Relaxed structures from a DFT study of Mg on Cu's site at the 1/2⟨110⟩ 60° dislocation in Cu (Fm-3m)

They can include metastable forms and reference structures, such as a clean host or a free molecule. Learned potentials proposed many of the starting structures, and made any amorphous part.

The defect in the dipole's cell (Cu629Mg), relaxed in PBEsol with the first 420 atoms held:
630
Lattice="38.3183 0 -0.6299 1.134 24.7042 0.6525 0 0 7.559" pbc="T T T"
Cu 37.302 9.267 -0.253
Cu 19.851 2.97 -0.183
Cu 34.447 11.239 -0.177
Cu 31.819 0.883 -0.057
Cu 24.316 2.868 -0.147
Cu 28.772 2.868 -0.083
Cu 25.798 4.902 -0.086
Cu 21.376 4.965 -0.121
Cu 16.905 5.121 -0.135
Cu 22.924 6.986 -0.073
Cu 27.272 6.958 -0.053
Cu 31.613 7.018 -0.056
Cu 18.603 7.118 -0.092
Cu 35.933 7.139 -0.117
Cu 33.022 9.123 -0.106
Cu 36.321 1.027 0.007
Cu 33.232 2.956 -0.027
Cu 37.722 3.107 0.033
Cu 30.205 4.933 -0.049
Cu 34.618 5.036 -0.019
Cu 1.882 7.311 0.271
Cu 34.638 21.572 0.59
Cu 36.044 23.65 0.636
Cu 2.519 1.179 0.718
Cu 0.779 5.183 0.729
Cu 37.773 19.651 0.664
Cu 39.147 21.733 0.676
Cu 3.948 3.23 0.837
Cu 36.519 17.538 0.844
Cu 7.054 1.239 0.867
Cu 38.01 13.446 0.908
Cu 16.083 1.089 0.986
Cu 11.574 1.232 0.953
Cu 8.514 3.272 1.002
Cu 5.376 5.264 1.049
Cu 36.582 11.314 0.997
Cu 35.155 15.408 1.004
Cu 22.087 2.905 1.091
Cu 26.544 2.857 1.143
Cu 17.604 3.058 1.067
Cu 13.071 3.241 1.051
Cu 19.151 5.034 1.129
Cu 14.624 5.216 1.125
Cu 9.965 5.306 1.124
Cu 38.073 7.225 1.056
Cu 35.164 9.186 1.094
Cu 33.741 13.292 1.095
Cu 29.57 0.842 1.157
Cu 34.068 0.947 1.237
Cu 31.001 2.902 1.207
Cu 23.59 4.921 1.154
Cu 28.002 4.907 1.194
Cu 32.408 4.977 1.225
Cu 20.756 7.04 1.176
Cu 25.098 6.959 1.198
Cu 29.444 6.98 1.209
Cu 33.777 7.071 1.185
Cu 16.478 7.215 1.163
Cu 8.213 7.37 1.197
Cu 12.332 7.409 1.169
Cu 30.876 9.075 1.191
Cu 13.807 9.441 1.219
Cu 9.595 9.493 1.25
Cu 32.311 11.181 1.15
Cu 35.471 3.026 1.258
Cu 36.843 5.107 1.274
Cu 5.38 9.435 1.33
Cu 6.79 11.538 1.327
Cu 15.279 11.455 1.26
Cu 11.032 11.574 1.276
Cu 8.23 13.638 1.325
Cu 12.496 13.624 1.302
Cu 9.696 15.72 1.333
Cu 6.839 17.767 1.347
Cu 3.883 19.775 1.335
Cu 2.234 23.81 1.326
Cu 4.005 7.338 1.35
Cu 2.533 11.462 1.442
Cu 3.964 13.57 1.393
Cu 1.111 15.571 1.445
Cu 5.401 15.675 1.358
Cu 2.503 17.683 1.365
Cu 11.186 17.778 1.36
Cu 8.288 19.837 1.367
Cu 12.703 19.811 1.406
Cu 5.296 21.849 1.355
Cu 9.753 21.882 1.421
Cu 6.732 23.905 1.412
Cu 1.119 9.351 1.524
Cu 14.21 21.822 1.469
Cu 15.713 23.815 1.548
Cu 11.227 23.913 1.505
Cu 0.26 1.11 1.93
Cu 35.528 19.575 1.856
Cu 36.899 21.653 1.904
Cu 33.785 23.576 1.852
Cu 38.3 23.733 1.927
Cu 1.669 3.186 1.986
Cu 38.663 17.619 2.031
Cu 4.785 1.219 2.052
Cu 9.318 1.248 2.18
Cu 13.827 1.177 2.232
Cu 6.231 3.251 2.2
Cu 3.078 5.236 2.17
Cu 38.716 11.397 2.162
Cu 37.29 15.494 2.156
Cu 34.39 17.446 2.242
Cu 19.851 2.97 2.336
Cu 15.343 3.156 2.32
Cu 10.794 3.279 2.294
Cu 37.302 9.267 2.267
Cu 34.447 11.239 2.343
Cu 35.876 13.363 2.262
Cu 24.316 2.868 2.373
Cu 28.772 2.868 2.437
Cu 25.798 4.902 2.434
Cu 21.376 4.965 2.399
Cu 16.905 5.121 2.384
Cu 7.662 5.286 2.365
Cu 12.299 5.29 2.387
Cu 22.924 6.986 2.447
Cu 18.603 7.118 2.427
Cu 35.933 7.139 2.403
Cu 14.389 7.326 2.424
Cu 10.282 7.41 2.438
Cu 33.022 9.123 2.414
Cu 31.819 0.883 2.463
Cu 36.321 1.027 2.526
Cu 33.232 2.956 2.492
Cu 30.205 4.933 2.47
Cu 34.618 5.036 2.501
Cu 27.272 6.958 2.466
Cu 31.613 7.018 2.463
Cu 6.117 7.343 2.503
Cu 15.915 9.339 2.473
Cu 7.49 9.461 2.54
Cu 11.7 9.499 2.49
Cu 13.156 11.537 2.525
Cu 37.722 3.107 2.552
Cu 4.665 11.505 2.634
Cu 8.911 11.566 2.556
Cu 6.098 13.609 2.611
Cu 10.362 13.648 2.569
Cu 7.548 15.706 2.6
Cu 11.843 15.705 2.593
Cu 4.669 17.732 2.61
Cu 13.359 17.744 2.632
Cu 9.011 17.784 2.611
Cu 1.675 19.72 2.579
Cu 6.086 19.815 2.609
Cu 10.493 19.836 2.647
Cu 3.066 21.799 2.589
Cu 7.524 21.876 2.647
Cu 4.482 23.87 2.623
Cu 3.256 9.406 2.669
Cu 1.828 13.517 2.715
Cu 3.254 15.63 2.651
Cu 11.98 21.866 2.709
Cu 8.982 23.918 2.724
Cu 1.882 7.311 2.79
Cu 13.468 23.881 2.791
Cu 34.638 21.572 3.11
Cu 2.519 1.179 3.238
Cu 0.779 5.183 3.249
Cu 37.773 19.651 3.183
Cu 39.147 21.733 3.195
Cu 36.044 23.65 3.156
Cu 7.054 1.239 3.387
Cu 3.948 3.23 3.357
Cu 38.01 13.446 3.427
Cu 36.519 17.538 3.364
Cu 16.083 1.089 3.505
Cu 11.574 1.232 3.472
Cu 8.514 3.272 3.521
Cu 36.582 11.314 3.517
Cu 35.155 15.408 3.524
Cu 22.087 2.905 3.61
Cu 17.604 3.058 3.587
Cu 13.071 3.241 3.571
Cu 19.151 5.034 3.649
Cu 14.624 5.216 3.644
Cu 5.376 5.264 3.569
Cu 9.965 5.306 3.644
Cu 38.073 7.225 3.576
Cu 35.164 9.186 3.614
Cu 33.741 13.292 3.615
Cu 29.57 0.842 3.676
Cu 26.544 2.857 3.662
Cu 31.001 2.902 3.727
Cu 23.59 4.921 3.674
Cu 28.002 4.907 3.713
Cu 32.408 4.977 3.744
Cu 20.756 7.04 3.696
Cu 25.098 6.959 3.718
Cu 29.444 6.98 3.729
Cu 33.777 7.071 3.705
Cu 16.478 7.215 3.683
Cu 8.213 7.37 3.717
Cu 12.332 7.409 3.689
Cu 30.876 9.075 3.711
Cu 13.807 9.441 3.739
Cu 32.311 11.181 3.669
Cu 34.068 0.947 3.757
Cu 35.471 3.026 3.777
Cu 36.843 5.107 3.793
Cu 5.38 9.435 3.849
Cu 9.595 9.493 3.769
Cu 6.79 11.538 3.847
Cu 15.279 11.455 3.779
Cu 11.032 11.574 3.796
Cu 8.23 13.638 3.844
Cu 12.496 13.624 3.822
Cu 2.234 23.81 3.846
Cu 4.005 7.338 3.87
Cu 3.964 13.57 3.913
Cu 5.401 15.675 3.878
Cu 9.696 15.72 3.853
Cu 2.503 17.683 3.885
Cu 6.839 17.767 3.866
Cu 11.186 17.778 3.88
Cu 3.883 19.775 3.854
Cu 8.288 19.837 3.887
Cu 12.703 19.811 3.925
Cu 5.296 21.849 3.875
Cu 9.753 21.882 3.941
Cu 6.732 23.905 3.932
Cu 1.119 9.351 4.043
Cu 2.533 11.462 3.961
Cu 1.111 15.571 3.965
Cu 14.21 21.822 3.989
Cu 11.227 23.913 4.024
Cu 15.713 23.815 4.068
Cu 0.26 1.11 4.449
Cu 35.528 19.575 4.376
Cu 36.899 21.653 4.424
Cu 33.785 23.576 4.372
Cu 38.3 23.733 4.447
Cu 1.669 3.186 4.505
Cu 38.663 17.619 4.55
Cu 4.785 1.219 4.571
Cu 9.318 1.248 4.7
Cu 6.231 3.251 4.719
Cu 3.078 5.236 4.69
Cu 38.716 11.397 4.681
Cu 37.29 15.494 4.676
Cu 13.827 1.177 4.751
Cu 15.343 3.156 4.84
Cu 10.794 3.279 4.814
Cu 37.302 9.267 4.786
Cu 35.876 13.363 4.781
Cu 34.39 17.446 4.762
Cu 24.316 2.868 4.892
Cu 19.851 2.97 4.856
Cu 21.376 4.965 4.919
Cu 16.905 5.121 4.904
Cu 7.662 5.286 4.885
Cu 12.299 5.29 4.907
Cu 18.603 7.118 4.947
Cu 35.933 7.139 4.922
Cu 14.389 7.326 4.943
Cu 33.022 9.123 4.934
Cu 34.447 11.239 4.862
Cu 31.819 0.883 4.982
Cu 36.321 1.027 5.046
Cu 28.772 2.868 4.956
Cu 33.232 2.956 5.012
Cu 25.798 4.902 4.953
Cu 30.205 4.933 4.99
Cu 34.618 5.036 5.02
Cu 22.924 6.986 4.966
Cu 27.272 6.958 4.986
Cu 31.613 7.018 4.983
Cu 6.117 7.343 5.022
Cu 10.282 7.41 4.958
Cu 15.915 9.339 4.992
Cu 11.7 9.499 5.01
Cu 13.156 11.537 5.045
Cu 37.722 3.107 5.072
Cu 7.49 9.461 5.06
Cu 8.911 11.566 5.076
Cu 6.098 13.609 5.131
Cu 10.362 13.648 5.089
Cu 7.548 15.706 5.12
Cu 11.843 15.705 5.113
Cu 4.669 17.732 5.129
Cu 9.011 17.784 5.13
Cu 1.675 19.72 5.099
Cu 6.086 19.815 5.129
Cu 3.066 21.799 5.109
Cu 4.482 23.87 5.142
Cu 3.256 9.406 5.188
Cu 4.665 11.505 5.153
Cu 1.828 13.517 5.234
Cu 3.254 15.63 5.17
Cu 13.359 17.744 5.151
Cu 10.493 19.836 5.167
Cu 7.524 21.876 5.167
Cu 11.98 21.866 5.229
Cu 8.982 23.918 5.244
Cu 1.882 7.311 5.31
Cu 13.468 23.881 5.311
Cu 34.638 21.571 5.63
Cu 37.773 19.651 5.703
Cu 39.147 21.733 5.715
Cu 36.044 23.65 5.675
Cu 2.519 1.179 5.758
Cu 0.779 5.183 5.768
Cu 7.054 1.239 5.907
Cu 3.948 3.23 5.877
Cu 38.01 13.446 5.947
Cu 36.519 17.538 5.883
Cu 16.083 1.089 6.025
Cu 11.574 1.232 5.992
Cu 8.514 3.272 6.041
Cu 36.582 11.314 6.036
Cu 35.155 15.408 6.043
Cu 22.087 2.905 6.13
Cu 17.604 3.058 6.107
Cu 13.071 3.241 6.09
Cu 5.376 5.264 6.088
Cu 38.073 7.225 6.096
Cu 35.164 9.186 6.133
Cu 33.741 13.292 6.134
Cu 29.57 0.842 6.196
Cu 26.544 2.857 6.182
Cu 31.001 2.902 6.247
Cu 23.59 4.921 6.194
Cu 28.002 4.907 6.233
Cu 19.151 5.034 6.168
Cu 14.624 5.216 6.164
Cu 9.965 5.306 6.164
Cu 20.756 7.04 6.215
Cu 25.098 6.959 6.237
Cu 29.444 6.98 6.249
Cu 33.777 7.071 6.224
Cu 16.478 7.215 6.202
Cu 8.213 7.37 6.236
Cu 12.332 7.409 6.209
Cu 30.876 9.075 6.231
Cu 32.311 11.181 6.189
Cu 34.068 0.947 6.277
Cu 35.471 3.026 6.297
Cu 32.408 4.977 6.264
Cu 36.843 5.107 6.313
Cu 13.807 9.441 6.258
Cu 9.595 9.493 6.289
Cu 15.279 11.455 6.299
Cu 11.032 11.574 6.316
Cu 12.496 13.624 6.342
Cu 4.005 7.338 6.389
Cu 5.38 9.435 6.369
Cu 6.79 11.538 6.367
Cu 3.964 13.57 6.433
Cu 8.23 13.638 6.364
Cu 5.401 15.675 6.397
Cu 9.696 15.72 6.373
Cu 2.503 17.683 6.404
Cu 6.839 17.767 6.386
Cu 11.186 17.778 6.4
Cu 3.883 19.775 6.374
Cu 8.288 19.837 6.406
Cu 12.703 19.811 6.445
Cu 5.296 21.849 6.395
Cu 2.234 23.81 6.365
Cu 2.533 11.462 6.481
Cu 1.111 15.571 6.484
Cu 14.21 21.822 6.509
Cu 9.753 21.882 6.461
Cu 6.732 23.905 6.452
Cu 11.227 23.913 6.544
Cu 1.119 9.351 6.563
Cu 15.713 23.815 6.588
Cu 35.528 19.575 6.895
Cu 36.899 21.653 6.944
Cu 33.785 23.576 6.892
Cu 0.26 1.11 6.969
Cu 1.669 3.186 7.025
Cu 38.3 23.733 6.966
Cu 4.785 1.219 7.091
Cu 38.663 17.619 7.07
Cu 9.318 1.248 7.22
Cu 6.231 3.251 7.239
Cu 3.078 5.236 7.209
Cu 38.716 11.397 7.201
Cu 37.29 15.494 7.196
Cu 13.827 1.177 7.271
Cu 10.794 3.279 7.334
Cu 35.876 13.363 7.301
Cu 34.39 17.446 7.281
Cu 15.343 3.156 7.359
Cu 7.662 5.286 7.405
Cu 12.299 5.29 7.426
Cu 6.117 7.343 7.542
Cu 14.389 7.326 7.463
Cu 10.282 7.41 7.478
Cu 15.915 9.339 7.512
Cu 11.7 9.499 7.53
Cu 7.49 9.461 7.58
Cu 13.156 11.537 7.565
Cu 8.911 11.566 7.595
Cu 10.362 13.648 7.61
Cu 7.548 15.706 7.64
Cu 11.843 15.705 7.633
Cu 4.669 17.732 7.649
Cu 1.675 19.72 7.619
Cu 6.086 19.815 7.648
Cu 3.066 21.799 7.628
Cu 3.256 9.406 7.708
Cu 4.665 11.505 7.673
Cu 6.098 13.609 7.651
Cu 3.254 15.63 7.69
Cu 13.359 17.744 7.671
Cu 9.011 17.784 7.651
Cu 10.493 19.836 7.686
Cu 7.524 21.876 7.688
Cu 11.98 21.866 7.75
Cu 4.482 23.87 7.662
Cu 1.828 13.517 7.754
Cu 8.982 23.918 7.763
Cu 13.468 23.881 7.83
Cu 18.336 0.992 -0.262
Cu 27.324 0.826 -0.156
Cu 22.831 0.855 -0.229
Cu 30.177 11.138 -0.064
Cu 31.609 13.242 -0.092
Cu 24.434 9.026 -0.037
Cu 28.73 9.039 -0.048
Cu 20.152 9.134 -0.045
Cu 25.913 11.087 -0.017
Cu 21.646 11.155 -0.004
Cu 23.115 13.18 0.029
Cu 27.36 13.178 -0.009
Cu 28.779 15.284 0.003
Cu 30.162 17.398 0.032
Cu 24.575 15.209 0.076
Cu 26.019 17.322 0.147
Cu 21.794 17.376 0.162
Cu 24.049 19.528 0.216
Cu 28.65 19.457 0.196
Cu 25.539 21.488 0.272
Cu 22.473 23.559 0.327
Cu 33.241 19.515 0.433
Cu 30.081 21.493 0.376
Cu 26.999 23.503 0.388
Cu 31.524 23.529 0.524
Cu 20.584 0.913 1.009
Cu 25.077 0.828 1.061
Cu 26.583 9.018 1.221
Cu 22.289 9.066 1.22
Cu 18.028 9.229 1.212
Cu 28.045 11.105 1.224
Cu 29.482 13.207 1.217
Cu 30.895 15.309 1.208
Cu 32.272 17.402 1.165
Cu 23.778 11.103 1.253
Cu 19.52 11.244 1.256
Cu 25.245 13.148 1.281
Cu 20.993 13.261 1.295
Cu 16.749 13.466 1.299
Cu 26.683 15.24 1.306
Cu 22.463 15.288 1.329
Cu 18.23 15.477 1.344
Cu 13.982 15.658 1.338
Cu 23.908 17.353 1.408
Cu 28.081 17.374 1.36
Cu 19.74 17.492 1.406
Cu 15.512 17.684 1.382
Cu 26.364 19.445 1.436
Cu 21.714 19.508 1.432
Cu 17.154 19.687 1.428
Cu 30.94 19.482 1.527
Cu 23.233 21.522 1.518
Cu 18.704 21.657 1.49
Cu 27.805 21.477 1.567
Cu 24.734 23.514 1.612
Cu 20.219 23.63 1.574
Cu 32.365 21.517 1.748
Cu 29.258 23.507 1.706
Cu 22.832 0.855 2.291
Cu 18.337 0.992 2.258
Cu 27.322 0.825 2.364
Cu 31.608 13.243 2.428
Cu 33.02 15.343 2.382
Cu 24.434 9.026 2.483
Cu 28.73 9.038 2.472
Cu 20.152 9.136 2.475
Cu 25.915 11.08 2.503
Cu 30.176 11.138 2.455
Cu 21.647 11.161 2.515
Cu 17.398 11.348 2.516
Cu 23.117 13.195 2.547
Cu 27.366 13.17 2.513
Cu 28.788 15.28 2.524
Cu 18.871 13.359 2.557
Cu 14.625 13.56 2.56
Cu 24.572 15.243 2.578
Cu 20.348 15.369 2.599
Cu 16.111 15.58 2.601
Cu 25.986 17.339 2.631
Cu 30.174 17.398 2.552
Cu 21.834 17.392 2.653
Cu 17.639 17.598 2.651
Cu 24.036 19.474 2.691
Cu 28.66 19.462 2.716
Cu 19.413 19.597 2.692
Cu 14.921 19.762 2.68
Cu 16.451 21.75 2.742
Cu 25.523 21.475 2.792
Cu 20.965 21.565 2.76
Cu 22.468 23.569 2.846
Cu 17.965 23.724 2.822
Cu 30.086 21.496 2.895
Cu 26.993 23.499 2.908
Cu 33.241 19.515 2.953
Cu 31.526 23.53 3.044
Cu 20.584 0.913 3.531
Cu 25.077 0.828 3.581
Cu 26.583 9.017 3.742
Cu 22.289 9.066 3.739
Cu 18.028 9.228 3.731
Cu 28.045 11.104 3.746
Cu 29.483 13.207 3.74
Cu 30.895 15.309 3.731
Cu 32.274 17.403 3.688
Cu 23.778 11.105 3.771
Cu 19.519 11.244 3.775
Cu 25.244 13.153 3.788
Cu 20.993 13.261 3.813
Cu 16.749 13.466 3.818
Cu 26.682 15.245 3.812
Cu 22.461 15.287 3.855
Cu 18.23 15.477 3.861
Cu 13.982 15.657 3.857
Cu 23.91 17.348 3.883
Cu 28.081 17.374 3.856
Cu 19.741 17.49 3.903
Cu 15.512 17.684 3.904
Cu 17.153 19.687 3.949
Cu 26.368 19.445 3.95
Cu 21.717 19.508 3.954
Cu 30.938 19.481 4.048
Cu 23.229 21.529 4.019
Cu 18.703 21.656 4.013
Cu 27.809 21.478 4.084
Cu 24.734 23.515 4.132
Cu 20.219 23.629 4.095
Cu 29.259 23.508 4.225
Cu 32.364 21.517 4.268
Cu 22.831 0.855 4.811
Cu 18.337 0.991 4.778
Cu 27.324 0.826 4.884
Cu 31.609 13.242 4.948
Cu 33.02 15.343 4.902
Cu 24.434 9.027 5.002
Cu 28.73 9.038 4.992
Cu 20.152 9.134 4.994
Cu 25.913 11.088 5.022
Cu 30.177 11.138 4.975
Cu 21.645 11.156 5.034
Cu 17.397 11.346 5.036
Cu 27.36 13.178 5.033
Cu 28.779 15.284 5.046
Cu 23.115 13.183 5.065
Cu 18.867 13.354 5.076
Cu 14.625 13.56 5.079
Cu 24.574 15.217 5.082
Cu 20.335 15.358 5.118
Cu 16.111 15.58 5.121
Cu 26.019 17.325 5.115
Cu 21.794 17.37 5.143
Cu 30.162 17.398 5.073
Cu 17.65 17.597 5.171
Cu 24.058 19.536 5.166
Cu 28.65 19.458 5.237
Cu 19.417 19.591 5.212
Cu 14.921 19.762 5.2
Cu 25.543 21.489 5.313
Cu 20.969 21.559 5.282
Cu 16.451 21.75 5.262
Cu 17.964 23.724 5.342
Cu 30.082 21.493 5.415
Cu 27 23.503 5.428
Cu 22.472 23.56 5.368
Cu 33.239 19.514 5.473
Cu 31.524 23.529 5.563
Cu 20.585 0.911 6.05
Cu 25.077 0.828 6.1
Cu 30.893 15.309 6.249
Cu 32.27 17.402 6.206
Cu 26.582 9.02 6.26
Cu 22.288 9.065 6.259
Cu 18.026 9.226 6.251
Cu 23.778 11.102 6.291
Cu 28.045 11.106 6.264
Cu 19.516 11.236 6.295
Cu 20.983 13.243 6.334
Cu 25.24 13.156 6.313
Cu 29.482 13.208 6.258
Cu 16.748 13.465 6.338
Cu 26.665 15.258 6.339
Cu 22.44 15.251 6.372
Cu 18.229 15.476 6.383
Cu 13.982 15.658 6.377
Mg 23.907 17.388 6.425
Cu 28.065 17.377 6.388
Cu 19.753 17.487 6.434
Cu 15.515 17.684 6.422
Cu 26.333 19.426 6.474
Cu 21.731 19.491 6.47
Cu 17.155 19.686 6.468
Cu 23.242 21.513 6.547
Cu 18.705 21.655 6.531
Cu 30.937 19.481 6.567
Cu 27.802 21.47 6.604
Cu 20.219 23.628 6.614
Cu 24.734 23.516 6.651
Cu 29.258 23.506 6.745
Cu 32.363 21.516 6.787
Cu 33.02 15.343 7.421
Cu 17.397 11.347 7.556
Cu 18.867 13.355 7.597
Cu 14.625 13.56 7.599
Cu 20.337 15.36 7.641
Cu 16.111 15.58 7.641
Cu 17.65 17.597 7.69
Cu 19.417 19.591 7.73
Cu 14.921 19.762 7.719
Cu 20.97 21.561 7.797
Cu 16.451 21.75 7.782
Cu 17.964 23.724 7.861
